Relaxed structures: Fm-3m Al(111) on Cmce Ga(001)

7 cells of Al(111) on 3 of Ga(001), with [12-3] along [010]; the film is strained by +3.9% and +1.6% in the plane and −2.0% along its normal. The learned potential PET-MAD placed the film on the substrate, for up to three pairs of terminations. DFT then relaxed up to 6 Å on each side of the interface, with the rest of the substrate held and the rest of the film rigid, and the same atoms of each slab alone.

The interface (Al42Ga36), relaxed in r2SCAN+rVV10:
78
Lattice="-6.5138 3.8449 0 -0.1473 -7.6897 0 0 0 38.4" pbc="T T F"
Ga -0.238 -5.812 6.709
Ga -4.531 -3.145 6.685
Ga -0.139 -3.145 6.685
Ga -2.36 -1.967 6.709
Ga -2.261 0.7 6.685
Ga -4.482 1.877 6.709
Ga -5.689 -4.32 8.706
Ga -1.298 -4.32 8.706
Ga -3.42 -0.475 8.706
Ga -1.27 -6.962 9.241
Ga -3.392 -3.117 9.241
Ga -5.514 0.728 9.241
Ga -6.544 -1.323 10.885
Ga -2.152 -1.323 10.885
Ga -4.274 2.522 10.885
Ga -4.511 -2.522 11.603
Ga -0.119 -2.522 11.603
Ga -2.241 1.323 11.603
Ga -1.254 -4.444 13.09
Ga -3.376 -0.6 13.09
Ga -5.498 3.245 13.09
Ga -5.386 0.606 13.849
Ga -3.284 -3.252 13.858
Ga -1.03 0.557 13.853
Ga -6.574 -1.345 15.29
Ga -4.489 -5.113 15.415
Ga -2.266 -1.291 15.445
Ga -0.147 -2.458 16.029
Ga -4.537 -2.484 16.113
Ga -2.326 1.274 16.081
Ga -1.275 -4.444 17.448
Ga -5.451 3.147 17.9
Ga -3.31 -0.616 18.034
Ga -1.064 -6.898 18.303
Ga -3.325 -3.347 18.253
Ga -5.639 0.563 18.347
Al -1.052 -4.605 20.244
Al -3.931 -5.08 20.392
Al -5.745 -2.934 20.475
Al -0.067 -1.814 20.477
Al -2.877 -2.313 20.55
Al -4.744 -0.218 20.612
Al -2.01 0.373 20.568
Al -2.336 -5.645 22.737
Al -4.175 -3.493 22.744
Al -1.322 -2.964 22.744
Al -6.061 -1.293 22.763
Al -3.184 -0.742 22.83
Al -0.366 -0.174 22.767
Al -5.041 1.47 22.757
Al -0.773 -6.237 25.044
Al -2.613 -4.04 25.044
Al -4.453 -1.843 25.044
Al -1.619 -1.294 25.044
Al -6.293 0.354 25.044
Al -3.459 0.903 25.044
Al -5.299 3.1 25.044
Al -3.889 -5.139 27.294
Al -1.055 -4.59 27.294
Al -5.729 -2.942 27.294
Al -2.895 -2.393 27.294
Al -0.061 -1.843 27.294
Al -4.735 -0.196 27.294
Al -1.901 0.354 27.294
Al -2.32 -5.684 29.539
Al -4.16 -3.487 29.539
Al -1.326 -2.938 29.539
Al -6 -1.29 29.539
Al -3.166 -0.741 29.539
Al -0.332 -0.192 29.539
Al -5.006 1.456 29.539
Al -0.756 -6.23 31.819
Al -2.596 -4.033 31.819
Al -4.436 -1.836 31.819
Al -1.602 -1.287 31.819
Al -6.276 0.361 31.819
Al -3.442 0.91 31.819
Al -5.282 3.107 31.819

The slab of Cmce Ga(001) alone (Ga36), relaxed in r2SCAN+rVV10:
36
Lattice="-6.5138 3.8449 0 -0.1473 -7.6897 0 0 0 25.6" pbc="T T F"
Ga -4.531 -3.145 7.138
Ga -0.139 -3.145 7.138
Ga -2.261 0.7 7.138
Ga -0.238 -5.812 7.163
Ga -2.36 -1.967 7.163
Ga -4.482 1.877 7.163
Ga -5.689 -4.32 9.159
Ga -1.298 -4.32 9.159
Ga -3.42 -0.475 9.159
Ga -1.27 -6.962 9.695
Ga -3.392 -3.117 9.695
Ga -5.514 0.728 9.695
Ga -6.544 -1.323 11.339
Ga -2.152 -1.323 11.339
Ga -4.274 2.522 11.339
Ga -4.511 -2.522 12.057
Ga -0.119 -2.522 12.057
Ga -2.241 1.323 12.057
Ga -1.254 -4.444 13.543
Ga -3.376 -0.6 13.543
Ga -5.498 3.245 13.543
Ga -1.147 -7.089 14.289
Ga -3.269 -3.244 14.289
Ga -5.391 0.6 14.289
Ga -0.192 -5.115 15.893
Ga -2.315 -1.269 15.893
Ga -4.438 2.575 15.894
Ga -4.65 -2.505 16.442
Ga -0.261 -2.505 16.442
Ga -2.381 1.341 16.441
Ga -0.694 -6.625 18.428
Ga -5.107 -4.143 18.42
Ga -0.713 -4.144 18.42
Ga -2.815 -2.781 18.428
Ga -2.837 -0.299 18.419
Ga -4.937 1.065 18.427

The strained slab of Fm-3m Al(111) alone (Al42), relaxed in r2SCAN+rVV10:
42
Lattice="-6.5138 3.8449 0 -0.1473 -7.6897 0 0 0 25.6" pbc="T T F"
Al -3.91 -5.101 7.094
Al -1.076 -4.551 7.094
Al -5.75 -2.904 7.094
Al -2.916 -2.354 7.094
Al -0.083 -1.805 7.094
Al -4.756 -0.157 7.094
Al -1.923 0.392 7.094
Al -2.338 -5.663 9.395
Al -4.178 -3.466 9.395
Al -1.345 -2.916 9.395
Al -6.018 -1.269 9.395
Al -3.185 -0.719 9.395
Al -0.351 -0.17 9.395
Al -5.025 1.478 9.395
Al -0.765 -6.22 11.676
Al -2.605 -4.023 11.676
Al -4.445 -1.826 11.676
Al -1.611 -1.277 11.676
Al -6.285 0.371 11.676
Al -3.451 0.92 11.676
Al -5.292 3.117 11.676
Al -3.881 -5.122 13.926
Al -1.047 -4.573 13.926
Al -5.721 -2.925 13.926
Al -2.887 -2.376 13.926
Al -0.053 -1.826 13.926
Al -4.727 -0.178 13.926
Al -1.893 0.371 13.926
Al -2.312 -5.667 16.171
Al -4.152 -3.47 16.171
Al -1.318 -2.921 16.171
Al -5.992 -1.273 16.171
Al -3.158 -0.724 16.171
Al -0.324 -0.175 16.171
Al -4.998 1.473 16.171
Al -0.748 -6.213 18.45
Al -5.422 -4.566 18.45
Al -2.588 -4.016 18.45
Al -4.428 -1.819 18.45
Al -1.594 -1.27 18.45
Al -6.268 0.378 18.45
Al -3.434 0.927 18.45
